Relaxed crystal structures

Na2AgTaO4 (P2/c), relaxed in r2SCAN:
{"group": "P2/c", "cell": {"a": 5.734, "b": 6.858, "c": 5.331, "beta": 104.15}, "sites": [["Ag", "2e", 0, 0.101, 0.25], ["Na", "2e", 0, 0.6276, 0.25], ["Na", "2f", 0.5, 0.8851, 0.25], ["Ta", "2f", 0.5, 0.3687, 0.25], ["O", "4g", 0.2861, 0.1755, 0.059], ["O", "4g", 0.3071, 0.4118, 0.5117]]}

Na2HgTiO4 (P2/c), relaxed in r2SCAN:
{"group": "P2/c", "cell": {"a": 5.654, "b": 6.789, "c": 5.325, "beta": 103.37}, "sites": [["Hg", "2e", 0, 0.1453, 0.25], ["Na", "2e", 0, 0.6268, 0.25], ["Na", "2f", 0.5, 0.8846, 0.25], ["Ti", "2f", 0.5, 0.3967, 0.25], ["O", "4g", 0.2779, 0.1746, 0.0725], ["O", "4g", 0.3105, 0.4112, 0.5193]]}

Na4WO5 (I4), relaxed in r2SCAN:
{"group": "I4", "cell": {"a": 7.141, "c": 4.868}, "sites": [["W", "2a", 0, 0, 0.07], ["O", "2a", 0, 0, 0.4402], ["O", "8c", 0.2478, 0.08, -0.0049], ["Na", "8c", 0.1952, 0.4065, 0.0189]]}

Na2CuTaO4 (P2/c), relaxed in r2SCAN:
{"group": "P2/c", "cell": {"a": 5.578, "b": 6.849, "c": 5.346, "beta": 98.02}, "sites": [["Cu", "2e", 0, 0.1426, 0.25], ["Na", "2e", 0, 0.6544, 0.25], ["Na", "2f", 0.5, 0.8894, 0.25], ["Ta", "2f", 0.5, 0.3712, 0.25], ["O", "4g", 0.2751, 0.1751, 0.0979], ["O", "4g", 0.3131, 0.4094, 0.5382]]}

Na2AgTaO4 (P2/c), relaxed in r2SCAN:
{"group": "P2/c", "cell": {"a": 5.815, "b": 6.851, "c": 5.397, "beta": 109.35}, "sites": [["Na", "2e", 0, 0.107, 0.25], ["Na", "2e", 0, 0.6171, 0.25], ["Ag", "2f", 0.5, 0.8913, 0.25], ["Ta", "2f", 0.5, 0.365, 0.25], ["O", "4g", 0.263, 0.1823, 0.0465], ["O", "4g", 0.3049, 0.4113, 0.4923]]}

KNa2TaO4 (P2/c), relaxed in r2SCAN:
{"group": "P2/c", "cell": {"a": 5.858, "b": 7.354, "c": 5.593, "beta": 109.94}, "sites": [["Na", "2e", 0, 0.2006, 0.25], ["Na", "2e", 0, 0.6198, 0.25], ["K", "2f", 0.5, 0.8936, 0.25], ["Ta", "2f", 0.5, 0.3806, 0.25], ["O", "4g", 0.273, 0.2063, 0.0609], ["O", "4g", 0.3052, 0.4133, 0.4879]]}

Na2TlLuO4 (P2/c), relaxed in r2SCAN:
{"group": "P2/c", "cell": {"a": 5.798, "b": 6.598, "c": 5.844, "beta": 110.85}, "sites": [["Tl", "2e", 0, 0.1323, 0.25], ["Na", "2e", 0, 0.6275, 0.25], ["Na", "2f", 0.5, 0.8757, 0.25], ["Lu", "2f", 0.5, 0.3825, 0.25], ["O", "4g", 0.2356, 0.132, 0.0344], ["O", "4g", 0.2807, 0.385, 0.4926]]}
